Relaxed structures from a DFT study of the bcc W(001) / 8.3 Cl atoms per nm² / bcc W(001) junction

They can include metastable forms and reference structures, such as a clean host or a free molecule. Learned potentials proposed many of the starting structures, and made any amorphous part.

The stack (Cl5W85), relaxed in r2SCAN under constraints:
90
Lattice="7.0861 0 0 2.8344 8.5033 0 0 0 37" pbc="T T F"
W 4.96 0.709 6.5
W 0.709 2.126 6.5
W 3.543 3.543 6.5
W 6.377 4.96 6.5
W 2.126 6.377 6.5
W 4.96 7.795 6.5
W 0 0 8.084
W 2.834 1.417 8.084
W 5.669 2.834 8.084
W 1.417 4.252 8.084
W 4.252 5.669 8.084
W 7.086 7.086 8.084
W 4.96 0.709 9.669
W 0.709 2.126 9.669
W 3.543 3.543 9.669
W 6.377 4.96 9.669
W 2.126 6.377 9.669
W 4.96 7.795 9.669
W 7.081 0.005 11.235
W 2.833 1.423 11.241
W 7.086 7.086 11.25
W 5.67 2.835 11.258
W 1.417 4.248 11.26
W 4.252 5.666 11.253
W 4.959 0.7 12.821
W 7.792 2.122 12.833
W 3.546 3.535 12.847
W 6.374 4.961 12.827
W 2.135 6.368 12.8
W 4.942 7.826 12.804
W 7.073 0.009 14.348
W 2.856 1.436 14.443
W 5.681 2.845 14.435
W 1.424 4.24 14.432
W 4.232 5.699 14.438
W 7.058 7.077 14.356
W 4.978 0.784 15.943
W 9.126 6.33 15.854
W 0.726 2.054 16.019
W 6.462 4.762 16.02
W 3.548 3.565 16.064
Cl 5.507 6.895 16.213
Cl 0.975 0.213 17.611
W 1.412 4.133 17.615
Cl 8.229 7.717 17.614
W 2.979 1.554 17.717
W 5.69 2.84 17.651
Cl 4.196 5.854 18.622
W 0.689 2.066 19.331
W 3.609 3.503 19.329
W 6.315 4.813 19.346
Cl 8.462 5.878 19.344
W 4.963 0.805 19.471
W 5.058 7.933 19.604
W 5.733 2.859 20.95
W 2.896 1.48 21.004
W 1.49 4.251 21.014
W 7.148 7.138 21.049
W 0.048 0.046 21.075
W 4.302 5.699 21.116
W 5.001 0.735 22.617
W 0.75 2.135 22.59
W 3.6 3.578 22.597
W 6.436 4.985 22.587
W 2.202 6.414 22.635
W 5.021 7.821 22.633
W 0.053 0.033 24.202
W 2.89 1.448 24.179
W 5.726 2.868 24.169
W 1.478 4.274 24.187
W 4.316 5.698 24.197
W 7.14 7.113 24.183
W 5.016 0.736 25.765
W 0.765 2.153 25.765
W 3.599 3.57 25.765
W 6.433 4.988 25.765
W 2.182 6.405 25.765
W 5.016 7.822 25.765
W 0.056 0.027 27.349
W 2.89 1.445 27.349
W 5.725 2.862 27.349
W 1.473 4.279 27.349
W 4.308 5.696 27.349
W 7.142 7.113 27.349
W 5.016 0.736 28.934
W 0.765 2.153 28.934
W 3.599 3.57 28.934
W 6.433 4.988 28.934
W 2.182 6.405 28.934
W 5.016 7.822 28.934

One of the parted halves (Cl3W41), relaxed in r2SCAN with the first 18 atoms held:
44
Lattice="7.0861 0 0 2.8344 8.5033 0 0 0 37" pbc="T T F"
W 4.96 0.709 6.5
W 0.709 2.126 6.5
W 3.543 3.543 6.5
W 6.377 4.96 6.5
W 2.126 6.377 6.5
W 4.96 7.795 6.5
W 0 0 8.084
W 2.834 1.417 8.084
W 5.669 2.834 8.084
W 1.417 4.252 8.084
W 4.252 5.669 8.084
W 7.086 7.086 8.084
W 4.96 0.709 9.669
W 0.709 2.126 9.669
W 3.543 3.543 9.669
W 6.377 4.96 9.669
W 2.126 6.377 9.669
W 4.96 7.795 9.669
W 0.002 0 11.25
W 2.836 1.416 11.242
W 4.25 5.67 11.242
W 7.084 7.086 11.25
W 5.67 2.832 11.257
W 8.502 4.254 11.257
W 4.967 0.697 12.808
W 0.725 2.127 12.801
W 3.543 3.543 12.844
W 6.361 4.959 12.801
W 9.205 6.389 12.808
W 4.96 7.794 12.819
W 0.007 0.023 14.418
W 2.863 1.417 14.417
W 5.673 2.808 14.434
W 8.499 4.277 14.434
W 4.222 5.669 14.418
W 7.079 7.063 14.417
W 5.027 0.609 15.863
W 0.874 2.255 15.857
W 6.211 4.83 15.857
W 9.144 6.479 15.863
W 3.543 3.541 16.035
Cl 2.022 2.764 17.926
Cl 5.063 4.323 17.925
Cl 8.504 7.797 17.889

One of the parted halves (Cl2W44), relaxed in r2SCAN with the first 18 atoms held:
46
Lattice="7.0861 0 0 2.8344 8.5033 0 0 0 37" pbc="T T F"
W 4.961 0.708 25.762
W 0.709 2.125 25.762
W 3.544 3.543 25.762
W 6.378 4.96 25.762
W 2.126 6.377 25.762
W 4.961 7.794 25.762
W 0.001 0 27.346
W 2.835 1.417 27.346
W 5.669 2.834 27.346
W 1.418 4.251 27.346
W 4.252 5.668 27.346
W 7.087 7.086 27.346
W 4.961 0.708 28.931
W 0.709 2.125 28.931
W 3.544 3.543 28.931
W 6.378 4.96 28.931
W 2.126 6.377 28.931
W 4.961 7.794 28.931
Cl 7.061 3.582 16.028
Cl 6.286 8.428 17.505
W 5.712 2.914 18.051
W 8.433 4.175 18.067
W 4.991 0.791 19.444
W 3.544 3.548 19.424
W 7.762 2.178 19.518
W 6.376 4.891 19.517
W 9.14 6.236 19.515
W 5.084 7.876 19.546
W 2.848 1.416 21.011
W 5.668 2.831 21.046
W 4.236 5.683 20.981
W 7.085 7.087 21.013
W 2.842 8.485 20.963
W 8.503 4.255 21.057
W 4.962 0.699 22.604
W 7.786 2.104 22.618
W 3.545 3.55 22.611
W 6.376 4.97 22.62
W 2.14 6.387 22.615
W 4.958 7.794 22.628
W 0.002 -0.001 24.175
W 2.837 1.416 24.178
W 5.669 2.833 24.19
W 8.502 4.251 24.191
W 4.249 5.671 24.175
W 7.084 7.088 24.176

One of the parted halves (Cl2W41), relaxed in r2SCAN with the first 18 atoms held:
43
Lattice="7.0861 0 0 2.8344 8.5033 0 0 0 37" pbc="T T F"
W 4.96 0.709 6.5
W 0.709 2.126 6.5
W 3.543 3.543 6.5
W 6.377 4.96 6.5
W 2.126 6.377 6.5
W 4.96 7.795 6.5
W 0 0 8.084
W 2.834 1.417 8.084
W 5.669 2.834 8.084
W 1.417 4.252 8.084
W 4.252 5.669 8.084
W 7.086 7.086 8.084
W 4.96 0.709 9.669
W 0.709 2.126 9.669
W 3.543 3.543 9.669
W 6.377 4.96 9.669
W 2.126 6.377 9.669
W 4.96 7.795 9.669
W 2.833 1.411 11.24
W 4.251 5.674 11.249
W 7.086 7.088 11.246
W 2.837 8.501 11.245
W 5.667 2.834 11.253
W 1.419 4.256 11.257
W 4.97 0.71 12.823
W 0.719 2.127 12.799
W 3.545 3.545 12.822
W 6.361 4.966 12.794
W 2.128 6.378 12.825
W 4.96 7.784 12.832
W 0.016 0.012 14.388
W 2.86 1.418 14.407
W 5.668 2.852 14.443
W 8.497 4.261 14.432
W 7.073 7.083 14.396
W 4.224 5.644 14.472
W 6.409 4.937 15.787
W 5.226 0.673 15.935
W 7.769 2.192 15.863
W 3.492 3.415 15.897
W 9.018 6.527 15.915
Cl 2.044 2.806 17.856
Cl 8.584 7.825 17.969

One of the parted halves (Cl3W44), relaxed in r2SCAN with the first 18 atoms held:
47
Lattice="7.0861 0 0 2.8344 8.5033 0 0 0 37" pbc="T T F"
W 4.961 0.708 25.762
W 0.709 2.125 25.762
W 3.544 3.543 25.762
W 6.378 4.96 25.762
W 2.126 6.377 25.762
W 4.961 7.794 25.762
W 0.001 0 27.346
W 2.835 1.417 27.346
W 5.669 2.834 27.346
W 1.418 4.251 27.346
W 4.252 5.668 27.346
W 7.087 7.086 27.346
W 4.961 0.708 28.931
W 0.709 2.125 28.931
W 3.544 3.543 28.931
W 6.378 4.96 28.931
W 2.126 6.377 28.931
W 4.961 7.794 28.931
Cl 7.193 3.603 16.02
Cl 4.83 0.824 16.996
Cl 3.621 7.164 17.504
W 5.768 2.829 18.067
W 8.405 4.211 18.051
W 3.578 3.555 19.432
W 2.105 6.309 19.449
W 4.993 0.776 19.482
W 7.804 2.193 19.524
W 6.416 4.959 19.523
W 4.815 7.712 19.529
W 7.079 0.002 21.015
W 2.863 1.404 20.982
W 5.682 2.834 21.05
W 1.423 4.253 21.048
W 4.237 5.669 21.009
W 7.079 7.093 20.969
W 4.949 0.704 22.611
W 0.71 2.117 22.62
W 3.544 3.536 22.609
W 6.385 4.976 22.618
W 9.21 6.385 22.604
W 4.965 7.796 22.627
W 2.838 1.415 24.175
W 5.671 2.832 24.19
W 1.419 4.25 24.189
W 4.251 5.667 24.175
W 7.085 7.086 24.175
W 2.838 8.5 24.177

One of the parted halves (Cl3W46), relaxed in r2SCAN with the first 18 atoms held:
49
Lattice="7.0861 0 0 2.8344 8.5033 0 0 0 37" pbc="T T F"
W 4.96 0.709 6.5
W 0.709 2.126 6.5
W 3.543 3.543 6.5
W 6.377 4.96 6.5
W 2.126 6.377 6.5
W 4.96 7.795 6.5
W 0 0 8.084
W 2.834 1.417 8.084
W 5.669 2.834 8.084
W 1.417 4.252 8.084
W 4.252 5.669 8.084
W 7.086 7.086 8.084
W 4.96 0.709 9.669
W 0.709 2.126 9.669
W 3.543 3.543 9.669
W 6.377 4.96 9.669
W 2.126 6.377 9.669
W 4.96 7.795 9.669
W 0 0.001 11.243
W 2.837 1.418 11.241
W 5.666 2.833 11.241
W 1.417 4.251 11.243
W 4.252 5.669 11.255
W 7.085 7.086 11.255
W 4.953 0.696 12.836
W 0.708 2.126 12.819
W 3.549 3.556 12.836
W 6.385 4.968 12.81
W 2.125 6.377 12.845
W 4.952 7.787 12.81
W 2.843 1.422 14.384
W 5.658 2.829 14.384
W 1.417 4.252 14.394
W 4.238 5.669 14.438
W 7.098 7.085 14.438
W 9.919 8.502 14.394
W 6.394 4.907 15.913
W 4.941 7.847 15.912
W 7.793 2.125 15.96
W 9.211 6.377 16.02
W 4.964 0.718 16.06
W 3.537 3.533 16.06
W 2.734 1.413 17.411
W 5.765 2.838 17.41
W 8.413 4.27 17.431
W 2.922 8.483 17.43
Cl 2.127 6.374 18.661
Cl 1.605 0.577 19.426
Cl 6.882 3.671 19.427

One of the parted halves (Cl2W39), relaxed in r2SCAN with the first 18 atoms held:
41
Lattice="7.0861 0 0 2.8344 8.5033 0 0 0 37" pbc="T T F"
W 4.961 0.708 25.762
W 0.709 2.125 25.762
W 3.544 3.543 25.762
W 6.378 4.96 25.762
W 2.126 6.377 25.762
W 4.961 7.794 25.762
W 0.001 0 27.346
W 2.835 1.417 27.346
W 5.669 2.834 27.346
W 1.418 4.251 27.346
W 4.252 5.668 27.346
W 7.087 7.086 27.346
W 4.961 0.708 28.931
W 0.709 2.125 28.931
W 3.544 3.543 28.931
W 6.378 4.96 28.931
W 2.126 6.377 28.931
W 4.961 7.794 28.931
Cl 7.823 5.647 17.583
Cl 2.943 1.496 18.553
W 6.47 4.986 19.619
W 9.135 6.386 19.618
W 4.941 0.69 19.667
W 5.713 2.834 21
W 4.28 5.66 20.986
W 7.076 7.08 21.044
W 2.887 1.401 21.094
W 8.47 4.32 21.091
W 9.895 8.464 21.052
W 4.959 0.713 22.633
W 0.722 2.122 22.572
W 3.562 3.529 22.565
W 6.364 4.948 22.631
W 9.206 6.379 22.615
W 4.948 7.802 22.587
W 0.012 0.011 24.195
W 2.839 1.42 24.207
W 5.672 2.831 24.173
W 1.413 4.24 24.196
W 4.249 5.664 24.187
W 7.081 7.089 24.184

One of the parted halves (Cl3W41), relaxed in r2SCAN with the first 18 atoms held:
44
Lattice="7.0861 0 0 2.8344 8.5033 0 0 0 37" pbc="T T F"
W 4.96 0.709 6.5
W 0.709 2.126 6.5
W 3.543 3.543 6.5
W 6.377 4.96 6.5
W 2.126 6.377 6.5
W 4.96 7.795 6.5
W 0 0 8.084
W 2.834 1.417 8.084
W 5.669 2.834 8.084
W 1.417 4.252 8.084
W 4.252 5.669 8.084
W 7.086 7.086 8.084
W 4.96 0.709 9.669
W 0.709 2.126 9.669
W 3.543 3.543 9.669
W 6.377 4.96 9.669
W 2.126 6.377 9.669
W 4.96 7.795 9.669
W 0.002 0 11.25
W 2.836 1.416 11.242
W 4.25 5.671 11.242
W 7.084 7.086 11.25
W 5.67 2.832 11.256
W 8.503 4.254 11.257
W 4.967 0.697 12.808
W 0.725 2.127 12.801
W 3.543 3.543 12.844
W 6.361 4.959 12.801
W 9.205 6.389 12.808
W 4.96 7.795 12.819
W 0.007 0.023 14.417
W 2.863 1.417 14.417
W 5.673 2.809 14.434
W 8.499 4.277 14.434
W 4.222 5.669 14.417
W 7.079 7.063 14.417
W 5.028 0.608 15.863
W 0.874 2.256 15.858
W 6.213 4.83 15.857
W 9.144 6.479 15.863
W 3.543 3.541 16.035
Cl 2.024 2.76 17.925
Cl 5.066 4.32 17.925
Cl 8.503 7.795 17.89

One of the parted halves (Cl2W44), relaxed in r2SCAN with the first 18 atoms held:
46
Lattice="7.0861 0 0 2.8344 8.5033 0 0 0 37" pbc="T T F"
W 4.961 0.708 25.762
W 0.709 2.125 25.762
W 3.544 3.543 25.762
W 6.378 4.96 25.762
W 2.126 6.377 25.762
W 4.961 7.794 25.762
W 0.001 0 27.346
W 2.835 1.417 27.346
W 5.669 2.834 27.346
W 1.418 4.251 27.346
W 4.252 5.668 27.346
W 7.087 7.086 27.346
W 4.961 0.708 28.931
W 0.709 2.125 28.931
W 3.544 3.543 28.931
W 6.378 4.96 28.931
W 2.126 6.377 28.931
W 4.961 7.794 28.931
Cl 7.059 3.581 16.028
Cl 6.285 8.429 17.504
W 5.711 2.914 18.051
W 8.432 4.175 18.067
W 4.991 0.792 19.444
W 3.543 3.548 19.424
W 7.761 2.177 19.519
W 6.375 4.891 19.517
W 9.14 6.236 19.515
W 5.085 7.876 19.545
W 2.848 1.416 21.011
W 5.668 2.831 21.046
W 4.236 5.683 20.981
W 7.085 7.087 21.014
W 2.842 8.485 20.964
W 8.503 4.256 21.057
W 4.961 0.699 22.604
W 7.786 2.104 22.618
W 3.545 3.55 22.611
W 6.376 4.97 22.62
W 2.14 6.387 22.615
W 4.958 7.794 22.628
W 0.002 -0.001 24.175
W 2.836 1.416 24.178
W 5.669 2.834 24.191
W 8.502 4.251 24.191
W 4.249 5.671 24.175
W 7.084 7.088 24.176

One of the parted halves (Cl2W41), relaxed in r2SCAN with the first 18 atoms held:
43
Lattice="7.0861 0 0 2.8344 8.5033 0 0 0 37" pbc="T T F"
W 4.96 0.709 6.5
W 0.709 2.126 6.5
W 3.543 3.543 6.5
W 6.377 4.96 6.5
W 2.126 6.377 6.5
W 4.96 7.795 6.5
W 0 0 8.084
W 2.834 1.417 8.084
W 5.669 2.834 8.084
W 1.417 4.252 8.084
W 4.252 5.669 8.084
W 7.086 7.086 8.084
W 4.96 0.709 9.669
W 0.709 2.126 9.669
W 3.543 3.543 9.669
W 6.377 4.96 9.669
W 2.126 6.377 9.669
W 4.96 7.795 9.669
W 2.833 1.411 11.24
W 4.251 5.674 11.249
W 7.086 7.088 11.246
W 2.837 8.501 11.245
W 5.667 2.834 11.253
W 1.419 4.256 11.257
W 4.971 0.71 12.823
W 0.719 2.127 12.799
W 3.545 3.545 12.822
W 6.361 4.966 12.794
W 2.128 6.378 12.825
W 4.96 7.784 12.832
W 0.016 0.012 14.388
W 2.859 1.418 14.407
W 5.668 2.852 14.442
W 8.497 4.261 14.432
W 7.073 7.083 14.397
W 4.224 5.644 14.472
W 6.408 4.936 15.786
W 5.226 0.676 15.935
W 7.77 2.192 15.863
W 3.493 3.413 15.897
W 9.019 6.527 15.914
Cl 2.044 2.804 17.856
Cl 8.591 7.826 17.968

One of the parted halves (Cl3W44), relaxed in r2SCAN with the first 18 atoms held:
47
Lattice="7.0861 0 0 2.8344 8.5033 0 0 0 37" pbc="T T F"
W 4.961 0.708 25.762
W 0.709 2.125 25.762
W 3.544 3.543 25.762
W 6.378 4.96 25.762
W 2.126 6.377 25.762
W 4.961 7.794 25.762
W 0.001 0 27.346
W 2.835 1.417 27.346
W 5.669 2.834 27.346
W 1.418 4.251 27.346
W 4.252 5.668 27.346
W 7.087 7.086 27.346
W 4.961 0.708 28.931
W 0.709 2.125 28.931
W 3.544 3.543 28.931
W 6.378 4.96 28.931
W 2.126 6.377 28.931
W 4.961 7.794 28.931
Cl 7.111 3.485 16.027
Cl 5.438 6.559 17.546
Cl 8.626 7.803 17.517
W 5.726 2.88 18.047
W 8.456 4.165 18.053
W 3.538 3.527 19.422
W 6.359 4.914 19.434
W 9.138 6.302 19.436
W 5.062 0.775 19.452
W 7.793 2.206 19.528
W 4.994 7.726 19.582
W 2.866 1.401 20.985
W 5.669 2.837 21.049
W 4.213 5.672 21.001
W 7.076 7.088 21.01
W 2.861 8.501 21.015
W 8.494 4.257 21.05
W 4.957 0.702 22.603
W 0.709 2.12 22.619
W 3.54 3.535 22.604
W 6.378 4.965 22.606
W 2.133 6.385 22.608
W 4.962 7.798 22.639
W 0.002 0 24.18
W 2.838 1.418 24.176
W 5.67 2.834 24.189
W 1.417 4.251 24.19
W 4.249 5.667 24.176
W 7.086 7.086 24.175

One of the parted halves (Cl3W44), relaxed in r2SCAN with the first 18 atoms held:
47
Lattice="7.0861 0 0 2.8344 8.5033 0 0 0 37" pbc="T T F"
W 4.96 0.709 6.5
W 0.709 2.126 6.5
W 3.543 3.543 6.5
W 6.377 4.96 6.5
W 2.126 6.377 6.5
W 4.96 7.795 6.5
W 0 0 8.084
W 2.834 1.417 8.084
W 5.669 2.834 8.084
W 1.417 4.252 8.084
W 4.252 5.669 8.084
W 7.086 7.086 8.084
W 4.96 0.709 9.669
W 0.709 2.126 9.669
W 3.543 3.543 9.669
W 6.377 4.96 9.669
W 2.126 6.377 9.669
W 4.96 7.795 9.669
W 5.67 2.835 11.24
W 1.417 4.251 11.242
W 0.001 0 11.255
W 2.838 1.419 11.255
W 4.249 5.668 11.255
W 7.085 7.086 11.251
W 4.954 0.7 12.823
W 0.708 2.12 12.825
W 3.547 3.55 12.827
W 6.378 4.965 12.812
W 2.13 6.383 12.827
W 4.959 7.791 12.791
W 2.874 1.413 14.429
W 5.679 2.827 14.381
W 1.418 4.248 14.382
W 4.221 5.685 14.446
W 7.061 7.088 14.416
W 2.845 8.5 14.421
W 4.929 7.863 15.849
W 6.38 4.879 15.904
W 5.034 0.781 15.994
W 0.727 2.17 15.997
W 3.549 3.558 16.008
W 9.111 6.309 15.979
W 5.718 2.92 17.378
W 8.447 4.204 17.384
Cl 1.648 0.524 17.886
Cl 8.38 7.782 17.914
Cl 7.057 3.59 19.404

One of the parted halves (Cl2W41), relaxed in r2SCAN with the first 18 atoms held:
43
Lattice="7.0861 0 0 2.8344 8.5033 0 0 0 37" pbc="T T F"
W 4.961 0.708 25.762
W 0.709 2.125 25.762
W 3.544 3.543 25.762
W 6.378 4.96 25.762
W 2.126 6.377 25.762
W 4.961 7.794 25.762
W 0.001 0 27.346
W 2.835 1.417 27.346
W 5.669 2.834 27.346
W 1.418 4.251 27.346
W 4.252 5.668 27.346
W 7.087 7.086 27.346
W 4.961 0.708 28.931
W 0.709 2.125 28.931
W 3.544 3.543 28.931
W 6.378 4.96 28.931
W 2.126 6.377 28.931
W 4.961 7.794 28.931
Cl 2.033 2.77 17.464
Cl 5.056 4.319 17.463
W 3.545 3.545 19.356
W 4.953 0.678 19.639
W 0.898 2.29 19.555
W 6.19 4.799 19.555
W 9.221 6.409 19.639
W 7.092 0.023 20.96
W 2.856 1.421 21.021
W 5.673 2.808 21.005
W 8.501 4.279 21.005
W 4.231 5.666 21.021
W 7.081 7.064 20.96
W 4.97 0.686 22.629
W 0.725 2.124 22.624
W 3.544 3.543 22.594
W 6.363 4.962 22.624
W 9.203 6.4 22.629
W 4.961 7.795 22.606
W 0.004 0 24.174
W 2.837 1.413 24.187
W 5.672 2.831 24.175
W 8.502 4.255 24.175
W 4.251 5.673 24.187
W 7.084 7.086 24.174
